Relaxed structures from a DFT study of benzaldehyde adsorbed on β-Si3N4(0001) with 6.0 NH2 and 6.0 NH per nm²

They can include metastable forms and reference structures, such as a clean host or a free molecule. Learned potentials proposed many of the starting structures, and made any amorphous part.

A slab (C7H51N69OSi45), relaxed in r2SCAN+rVV10 with the first 60 atoms held:
173
Lattice="13.1581 0 0 -6.5791 11.3953 0 0 0 30" pbc="T T F"
H 10.907 0.976 5
H 6.859 1.361 5
H 1.971 1.461 5
H 4.328 4.775 5
H 0.28 5.159 5
H 8.55 5.26 5
H -2.251 8.573 5
H 6.859 8.957 5
H 1.971 9.058 5
H 4.546 1.866 5.36
H -0.657 2.727 5.36
H 9.268 3.005 5.359
H -2.033 5.664 5.36
H 5.922 6.525 5.36
H 2.689 6.803 5.359
H 4.546 9.463 5.36
H -0.657 10.323 5.36
H -3.89 10.602 5.359
N 8.772 0 6.197
Si 10.487 0.212 6.197
Si 7.731 1.379 6.197
Si 1.52 2.207 6.197
N -0.203 2.392 6.197
N 4.609 2.426 6.197
N 8.752 2.779 6.197
N 2.193 3.798 6.197
Si 3.908 4.011 6.197
Si 1.152 5.177 6.197
Si 8.099 6.006 6.197
N -1.97 6.225 6.197
N 6.376 6.191 6.197
N 2.173 6.577 6.197
N -4.386 7.597 6.197
Si -2.672 7.809 6.197
Si 7.731 8.975 6.197
Si 1.52 9.804 6.197
N -0.203 9.989 6.197
N 4.609 10.023 6.197
N -4.406 10.375 6.197
N 4.386 0 7.649
N 10.985 1.02 7.649
N 1.97 1.372 7.649
N 6.782 1.406 7.649
Si 5.059 1.591 7.649
Si -1.152 2.42 7.649
Si 9.251 3.586 7.649
N -2.193 3.799 7.649
N 4.406 4.818 7.649
N 0.203 5.205 7.649
N 8.549 5.171 7.649
Si -1.52 5.389 7.649
Si 5.427 6.218 7.649
Si 2.672 7.384 7.649
N 4.386 7.597 7.649
N -2.173 8.617 7.649
N 1.97 8.969 7.649
N 6.782 9.003 7.649
Si 5.059 9.188 7.649
Si -1.152 10.017 7.649
Si -3.908 11.183 7.649
Si 10.493 0.2 9.102
Si 7.739 1.389 9.1
Si 1.506 2.208 9.102
N -0.219 2.391 9.094
N 4.617 2.413 9.094
N 8.761 2.791 9.094
N 2.193 3.799 9.129
Si 3.913 3.999 9.103
Si 1.16 5.189 9.102
Si 8.085 6.006 9.102
N -1.96 6.211 9.096
N 6.36 6.19 9.095
N 2.181 6.591 9.096
N -4.386 7.597 9.132
Si -2.665 7.796 9.101
Si 7.738 8.987 9.102
Si 1.506 9.803 9.103
N -0.219 9.988 9.096
N 4.617 10.009 9.095
N -4.398 10.388 9.095
N 2.193 11.394 9.131
N 10.989 1.002 10.557
N 1.951 1.376 10.554
N 6.795 1.418 10.552
Si 5.074 1.587 10.555
Si -1.161 2.405 10.557
Si 9.25 3.602 10.553
N -2.19 3.797 10.647
N 4.411 4.801 10.558
N 0.218 5.218 10.558
N 8.531 5.174 10.556
Si -1.5 5.384 10.556
Si 5.415 6.206 10.556
Si 2.666 7.398 10.56
N 4.385 7.597 10.65
N -2.168 8.599 10.557
N 1.949 8.971 10.56
N 6.794 9.014 10.556
Si 5.074 9.183 10.557
Si -1.165 10.007 10.556
Si -3.914 11.2 10.557
N 4.385 0 10.65
N -0.157 2.41 11.939
N 4.567 2.451 11.936
N 8.76 2.725 11.934
N -2.019 6.247 11.938
N 6.42 6.219 11.938
N 2.176 6.52 11.944
N -0.16 10.021 11.942
N 4.561 10.049 11.939
N -4.407 10.316 11.933
Si 10.476 0.227 12.021
Si 7.727 1.367 12.01
Si 1.539 2.204 12.024
Si 3.901 4.024 12.024
Si 1.149 5.154 12.022
Si 8.114 6.003 12.019
Si -2.687 7.818 12.012
Si 7.721 8.956 12.019
Si 1.536 9.807 12.022
N 8.77 0.001 12.183
N 2.197 3.792 12.177
N 8.77 7.593 12.186
H 4.163 1.818 12.624
H 9.517 2.676 12.615
H -0.497 3.082 12.626
H -2.437 5.613 12.618
H 2.932 6.47 12.627
H 6.08 6.894 12.622
H 4.147 9.416 12.623
H -3.671 10.303 12.635
H -0.501 10.698 12.623
N 10.911 1.127 13.431
N 6.729 1.33 13.425
N 2.091 1.37 13.423
N 4.343 4.91 13.44
N 0.147 5.078 13.428
N 8.674 5.171 13.428
N -2.219 8.706 13.432
N 6.723 8.89 13.429
N 2.092 8.98 13.434
H 6.109 2.121 13.547
H 5.327 5.122 13.536
H -1.22 8.862 13.501
H 1.733 0.449 13.622
H 11.889 1.331 13.575
H 8.365 4.217 13.553
H -0.521 5.821 13.572
H 1.797 8.023 13.565
H 6.055 9.635 13.565
H 10.467 0.81 14.282
H 7.255 1.153 14.272
H 2.276 1.915 14.254
H 3.992 4.481 14.288
H 0.637 4.839 14.278
H 8.582 5.701 14.284
H -2.577 8.28 14.278
H 7.216 8.67 14.283
H 2.018 9.517 14.288
H 4.088 0.29 14.854
C 4.583 1.007 15.541
H -1.114 9.903 15.455
O 4.191 2.153 15.632
C -0.515 10.512 16.123
C 5.724 0.459 16.294
H 0.851 8.94 16.649
C 0.586 9.982 16.781
C 6.492 1.273 17.13
H 6.211 2.314 17.241
C 1.353 10.799 17.606
C 7.595 0.745 17.78
H 2.218 10.39 18.115
H 8.2 1.373 18.423

A slab (C7H51N69OSi45), relaxed in r2SCAN+rVV10 with the first 60 atoms held:
173
Lattice="13.1581 0 0 -6.5791 11.3953 0 0 0 30" pbc="T T F"
H 10.907 0.976 5
H 6.859 1.361 5
H 1.971 1.461 5
H 4.328 4.775 5
H 0.28 5.159 5
H 8.55 5.26 5
H -2.251 8.573 5
H 6.859 8.957 5
H 1.971 9.058 5
H 4.546 1.866 5.36
H -0.657 2.727 5.36
H 9.268 3.005 5.359
H -2.033 5.664 5.36
H 5.922 6.525 5.36
H 2.689 6.803 5.359
H 4.546 9.463 5.36
H -0.657 10.323 5.36
H -3.89 10.602 5.359
N 8.772 0 6.197
Si 10.487 0.212 6.197
Si 7.731 1.379 6.197
Si 1.52 2.207 6.197
N -0.203 2.392 6.197
N 4.609 2.426 6.197
N 8.752 2.779 6.197
N 2.193 3.798 6.197
Si 3.908 4.011 6.197
Si 1.152 5.177 6.197
Si 8.099 6.006 6.197
N -1.97 6.225 6.197
N 6.376 6.191 6.197
N 2.173 6.577 6.197
N -4.386 7.597 6.197
Si -2.672 7.809 6.197
Si 7.731 8.975 6.197
Si 1.52 9.804 6.197
N -0.203 9.989 6.197
N 4.609 10.023 6.197
N -4.406 10.375 6.197
N 4.386 0 7.649
N 10.985 1.02 7.649
N 1.97 1.372 7.649
N 6.782 1.406 7.649
Si 5.059 1.591 7.649
Si -1.152 2.42 7.649
Si 9.251 3.586 7.649
N -2.193 3.799 7.649
N 4.406 4.818 7.649
N 0.203 5.205 7.649
N 8.549 5.171 7.649
Si -1.52 5.389 7.649
Si 5.427 6.218 7.649
Si 2.672 7.384 7.649
N 4.386 7.597 7.649
N -2.173 8.617 7.649
N 1.97 8.969 7.649
N 6.782 9.003 7.649
Si 5.059 9.188 7.649
Si -1.152 10.017 7.649
Si -3.908 11.183 7.649
N 8.773 -0.001 9.13
Si 10.493 0.2 9.102
Si 7.739 1.39 9.098
Si 1.506 2.208 9.103
N -0.219 2.392 9.095
N 4.616 2.413 9.094
N 8.761 2.792 9.095
N 2.193 3.799 9.129
Si 3.914 3.999 9.103
Si 1.159 5.188 9.102
Si 8.085 6.007 9.101
N -1.962 6.211 9.096
N 6.361 6.191 9.095
N 2.181 6.591 9.096
N -4.386 7.597 9.132
Si -2.664 7.797 9.102
Si 7.738 8.987 9.102
Si 1.506 9.804 9.102
N -0.219 9.988 9.095
N 4.618 10.01 9.096
N -4.398 10.389 9.095
N 6.794 1.419 10.549
N 4.386 -0.001 10.649
N 10.99 1.003 10.557
N 1.952 1.376 10.556
Si 5.074 1.587 10.555
Si -1.16 2.407 10.559
Si 9.248 3.601 10.556
N 4.413 4.801 10.557
N 0.217 5.217 10.557
N 8.534 5.175 10.556
Si -1.502 5.385 10.558
Si 5.416 6.207 10.555
Si 2.667 7.398 10.559
N 4.386 7.597 10.65
N -2.168 8.599 10.558
N 1.953 8.972 10.557
N 6.795 9.015 10.557
Si 5.076 9.184 10.557
Si -1.163 10.006 10.556
Si -3.913 11.2 10.557
N -2.191 3.798 10.652
N -0.157 2.41 11.943
N 4.561 2.451 11.937
N 8.751 2.726 11.938
N 6.424 6.223 11.936
N -2.014 6.252 11.941
N 2.175 6.523 11.942
N -0.158 10.017 11.94
N 4.565 10.05 11.941
N -4.407 10.323 11.938
Si 10.478 0.227 12.019
Si 7.725 1.36 12.007
Si 1.54 2.205 12.024
Si 3.898 4.026 12.022
Si 1.147 5.157 12.021
Si 8.117 6.009 12.015
Si -2.68 7.824 12.02
Si 7.725 8.96 12.019
Si 1.537 9.805 12.018
N 8.773 -0.001 12.179
N 2.195 3.795 12.174
N -4.384 7.597 12.187
H 4.135 1.816 12.612
H 9.504 2.682 12.624
H -0.496 3.085 12.627
H -2.42 5.618 12.628
H 2.931 6.47 12.624
H 6.085 6.902 12.617
H 4.145 9.418 12.621
H -3.66 10.295 12.63
H -0.493 10.702 12.617
N 10.908 1.128 13.433
N 6.713 1.289 13.404
N 2.107 1.385 13.433
N 4.341 4.923 13.429
N 0.152 5.08 13.432
N 8.668 5.177 13.433
N -2.236 8.724 13.432
N 6.724 8.89 13.429
N 2.099 8.979 13.43
H 6.058 2.051 13.514
H 5.323 5.146 13.521
H -1.252 8.924 13.55
H 1.768 0.452 13.612
H 11.887 1.327 13.583
H 8.337 4.232 13.57
H -0.503 5.834 13.584
H 1.797 8.025 13.566
H 6.055 9.635 13.558
H 10.456 0.807 14.278
H 7.226 1.126 14.26
H 2.154 1.951 14.271
H 3.968 4.538 14.289
H 0.657 4.848 14.277
H 8.574 5.727 14.275
H -2.643 8.364 14.285
H 7.226 8.69 14.284
H 2.03 9.518 14.281
O 3.61 2.93 15.847
H 5.887 4.175 15.991
H 3.909 0.955 16.138
C 4.325 1.985 16.107
C 6.448 3.286 16.253
H 8.358 4.259 16.33
C 5.766 2.072 16.379
C 7.82 3.326 16.439
C 6.467 0.909 16.703
C 8.517 2.161 16.753
H -0.651 11.365 16.779
C 7.841 0.953 16.894
H 9.592 2.199 16.885
H 8.387 0.05 17.142

A slab (C7H51N69OSi45), relaxed in r2SCAN+rVV10 with the first 60 atoms held:
173
Lattice="13.1581 0 0 -6.5791 11.3953 0 0 0 30" pbc="T T F"
H 10.907 0.976 5
H 6.859 1.361 5
H 1.971 1.461 5
H 4.328 4.775 5
H 0.28 5.159 5
H 8.55 5.26 5
H -2.251 8.573 5
H 6.859 8.957 5
H 1.971 9.058 5
H 4.546 1.866 5.36
H -0.657 2.727 5.36
H 9.268 3.005 5.359
H -2.033 5.664 5.36
H 5.922 6.525 5.36
H 2.689 6.803 5.359
H 4.546 9.463 5.36
H -0.657 10.323 5.36
H -3.89 10.602 5.359
N 8.772 0 6.197
Si 10.487 0.212 6.197
Si 7.731 1.379 6.197
Si 1.52 2.207 6.197
N -0.203 2.392 6.197
N 4.609 2.426 6.197
N 8.752 2.779 6.197
N 2.193 3.798 6.197
Si 3.908 4.011 6.197
Si 1.152 5.177 6.197
Si 8.099 6.006 6.197
N -1.97 6.225 6.197
N 6.376 6.191 6.197
N 2.173 6.577 6.197
N -4.386 7.597 6.197
Si -2.672 7.809 6.197
Si 7.731 8.975 6.197
Si 1.52 9.804 6.197
N -0.203 9.989 6.197
N 4.609 10.023 6.197
N -4.406 10.375 6.197
N 4.386 0 7.649
N 10.985 1.02 7.649
N 1.97 1.372 7.649
N 6.782 1.406 7.649
Si 5.059 1.591 7.649
Si -1.152 2.42 7.649
Si 9.251 3.586 7.649
N -2.193 3.799 7.649
N 4.406 4.818 7.649
N 0.203 5.205 7.649
N 8.549 5.171 7.649
Si -1.52 5.389 7.649
Si 5.427 6.218 7.649
Si 2.672 7.384 7.649
N 4.386 7.597 7.649
N -2.173 8.617 7.649
N 1.97 8.969 7.649
N 6.782 9.003 7.649
Si 5.059 9.188 7.649
Si -1.152 10.017 7.649
Si -3.908 11.183 7.649
N 8.772 0 9.132
Si 10.493 0.201 9.102
Si 7.738 1.391 9.102
Si 1.505 2.208 9.102
N -0.219 2.392 9.095
N 4.616 2.413 9.094
N 8.76 2.792 9.095
N 2.192 3.799 9.131
Si 3.913 3.998 9.1
Si 1.158 5.19 9.104
Si 8.086 6.007 9.103
N -1.961 6.211 9.096
N 6.36 6.19 9.094
N 2.181 6.591 9.096
N -4.386 7.597 9.129
Si -2.665 7.797 9.102
Si 7.738 8.987 9.102
Si 1.505 9.805 9.101
N -0.219 9.987 9.095
N 4.616 10.01 9.095
N -4.399 10.39 9.094
N 10.989 1.004 10.557
N 1.952 1.379 10.556
N 6.794 1.421 10.556
Si 5.074 1.584 10.553
Si -1.163 2.409 10.557
Si 9.247 3.603 10.556
N -2.192 3.799 10.65
N 4.41 4.802 10.552
N 0.216 5.222 10.561
N 8.531 5.175 10.558
Si -1.505 5.388 10.561
Si 5.417 6.208 10.555
Si 2.669 7.401 10.557
N -2.169 8.597 10.558
N 1.952 8.973 10.557
N 6.796 9.018 10.554
Si 5.078 9.185 10.557
Si -1.166 10.003 10.556
Si -3.914 11.199 10.556
N -2.195 11.394 10.646
N 4.387 7.598 10.651
N -0.157 2.421 11.939
N 4.56 2.447 11.934
N 8.756 2.726 11.938
N 6.42 6.216 11.936
N -2.02 6.251 11.944
N 2.179 6.525 11.943
N -0.159 10.021 11.938
N 4.561 10.054 11.935
N -4.411 10.327 11.938
Si 10.476 0.23 12.02
Si 7.722 1.367 12.019
Si 1.538 2.21 12.02
Si 3.9 4.021 12.01
Si 1.146 5.162 12.023
Si 8.114 6.005 12.024
Si -2.688 7.824 12.022
Si 7.721 8.961 12.021
Si 1.535 9.813 12.012
N 8.771 0.004 12.186
N 2.196 3.801 12.183
N 8.766 7.597 12.176
H 4.139 1.817 12.616
H 9.51 2.683 12.622
H -0.497 3.096 12.623
H -2.442 5.622 12.628
H 2.936 6.481 12.625
H 6.073 6.882 12.624
H 4.184 9.423 12.638
H -3.659 10.285 12.625
H -0.499 10.7 12.618
N 10.916 1.128 13.43
N 6.721 1.298 13.428
N 2.101 1.384 13.43
N 4.367 4.905 13.424
N 0.152 5.093 13.435
N 8.661 5.18 13.441
N -2.254 8.729 13.428
N 6.727 8.903 13.426
N 2.067 8.968 13.435
H 8.356 4.221 13.536
H 1.704 8.025 13.512
H 1.79 0.434 13.575
H 11.895 1.336 13.566
H 6.05 2.043 13.552
H 5.361 5.044 13.55
H -0.531 5.826 13.565
H -1.276 8.937 13.571
H 6.12 9.684 13.622
H 10.479 0.813 14.284
H 7.227 1.114 14.284
H 2.049 1.927 14.281
H 3.943 4.548 14.271
H 0.656 4.893 14.288
H 8.461 5.698 14.288
H -2.702 8.419 14.279
H 7.144 8.506 14.257
H 1.877 9.498 14.277
H 4.943 7.747 14.894
H 2.71 7.541 15.448
C 5.274 6.924 15.56
O 6.451 6.637 15.652
C 2.88 6.686 16.091
C 4.187 6.235 16.275
H 0.807 6.373 16.557
C 1.823 6.026 16.701
C 4.438 5.118 17.075
H 5.462 4.783 17.196
C 2.075 4.907 17.489
C 3.381 4.455 17.677
H 1.251 4.383 17.96
H 3.565 3.582 18.291

A slab (C7H51N69OSi45), relaxed in r2SCAN+rVV10 with the first 60 atoms held:
173
Lattice="13.1581 0 0 -6.5791 11.3953 0 0 0 30" pbc="T T F"
H 10.907 0.976 5
H 6.859 1.361 5
H 1.971 1.461 5
H 4.328 4.775 5
H 0.28 5.159 5
H 8.55 5.26 5
H -2.251 8.573 5
H 6.859 8.957 5
H 1.971 9.058 5
H 4.546 1.866 5.36
H -0.657 2.727 5.36
H 9.268 3.005 5.359
H -2.033 5.664 5.36
H 5.922 6.525 5.36
H 2.689 6.803 5.359
H 4.546 9.463 5.36
H -0.657 10.323 5.36
H -3.89 10.602 5.359
N 8.772 0 6.197
Si 10.487 0.212 6.197
Si 7.731 1.379 6.197
Si 1.52 2.207 6.197
N -0.203 2.392 6.197
N 4.609 2.426 6.197
N 8.752 2.779 6.197
N 2.193 3.798 6.197
Si 3.908 4.011 6.197
Si 1.152 5.177 6.197
Si 8.099 6.006 6.197
N -1.97 6.225 6.197
N 6.376 6.191 6.197
N 2.173 6.577 6.197
N -4.386 7.597 6.197
Si -2.672 7.809 6.197
Si 7.731 8.975 6.197
Si 1.52 9.804 6.197
N -0.203 9.989 6.197
N 4.609 10.023 6.197
N -4.406 10.375 6.197
N 4.386 0 7.649
N 10.985 1.02 7.649
N 1.97 1.372 7.649
N 6.782 1.406 7.649
Si 5.059 1.591 7.649
Si -1.152 2.42 7.649
Si 9.251 3.586 7.649
N -2.193 3.799 7.649
N 4.406 4.818 7.649
N 0.203 5.205 7.649
N 8.549 5.171 7.649
Si -1.52 5.389 7.649
Si 5.427 6.218 7.649
Si 2.672 7.384 7.649
N 4.386 7.597 7.649
N -2.173 8.617 7.649
N 1.97 8.969 7.649
N 6.782 9.003 7.649
Si 5.059 9.188 7.649
Si -1.152 10.017 7.649
Si -3.908 11.183 7.649
N 8.772 0 9.131
Si 10.493 0.2 9.102
Si 7.738 1.39 9.101
Si 1.506 2.208 9.102
N -0.219 2.391 9.095
N 4.617 2.413 9.095
N 8.761 2.792 9.094
N 2.192 3.798 9.128
Si 3.913 3.998 9.101
Si 1.159 5.188 9.102
Si 8.085 6.006 9.102
N -1.962 6.211 9.095
N 6.36 6.191 9.095
N 2.18 6.591 9.095
N -4.386 7.597 9.132
Si -2.665 7.797 9.101
Si 7.738 8.987 9.102
Si 1.505 9.805 9.102
N -0.22 9.989 9.096
N 4.617 10.01 9.095
N -4.398 10.389 9.096
N 10.989 1.001 10.557
N 1.952 1.377 10.556
N 6.795 1.421 10.555
Si 5.075 1.59 10.558
Si -1.161 2.406 10.558
Si 9.249 3.601 10.555
N -2.191 3.797 10.648
N 4.41 4.802 10.553
N 0.216 5.217 10.556
N 8.531 5.173 10.556
Si -1.503 5.383 10.555
Si 5.414 6.206 10.556
Si 2.664 7.399 10.558
N -2.169 8.601 10.556
N 1.95 8.973 10.558
N 6.794 9.014 10.556
Si 5.074 9.183 10.557
Si -1.164 10.007 10.558
Si -3.913 11.2 10.557
N 4.385 0.002 10.652
N 4.384 7.596 10.65
N -0.157 2.412 11.94
N 4.564 2.458 11.941
N 8.758 2.724 11.936
N -2.017 6.248 11.938
N 6.419 6.215 11.938
N 2.167 6.527 11.941
N -0.162 10.016 11.944
N 4.563 10.048 11.94
N -4.408 10.319 11.936
Si 10.476 0.226 12.019
Si 7.726 1.364 12.015
Si 1.539 2.208 12.023
Si 3.896 4.03 12.019
Si 1.143 5.159 12.02
Si 8.113 6.003 12.018
Si -2.686 7.819 12.012
Si 7.722 8.957 12.019
Si 1.534 9.806 12.02
N 8.771 -0.001 12.183
N 2.193 3.798 12.172
N 8.77 7.592 12.184
H 4.139 1.824 12.618
H 9.515 2.677 12.617
H -0.497 3.087 12.625
H -2.43 5.614 12.621
H 2.927 6.475 12.62
H 6.078 6.89 12.622
H 4.146 9.415 12.622
H -3.666 10.297 12.634
H -0.496 10.703 12.62
N 10.912 1.127 13.43
N 6.721 1.3 13.414
N 2.101 1.381 13.429
N 4.315 4.941 13.424
N 0.15 5.076 13.432
N 8.671 5.171 13.429
N -2.238 8.707 13.435
N 6.724 8.889 13.43
N 2.094 8.979 13.433
H 6.044 2.039 13.538
H -1.249 8.897 13.533
H 1.748 0.451 13.597
H 11.891 1.332 13.571
H 8.361 4.217 13.554
H 5.288 5.151 13.587
H -0.511 5.822 13.591
H 1.789 8.026 13.571
H 6.058 9.637 13.56
H 10.471 0.808 14.281
H 7.192 1.071 14.278
H 2.146 1.938 14.273
H 3.834 4.646 14.262
H 0.643 4.819 14.275
H 8.587 5.704 14.284
H -2.614 8.283 14.274
H 7.226 8.687 14.283
H 2.028 9.522 14.283
H 3.652 0.49 15.522
H -1.571 9.819 15.731
O 3.237 3.054 15.895
C 4.639 0.515 15.97
C -1.176 10.762 16.084
C 4.381 2.975 16.294
C 5.16 1.737 16.404
H 4.929 3.889 16.612
C 0.107 10.825 16.624
H 0.698 9.921 16.711
C 6.451 1.799 16.934
C 7.215 0.647 17.046
H 6.849 2.757 17.254
H 8.215 0.693 17.458
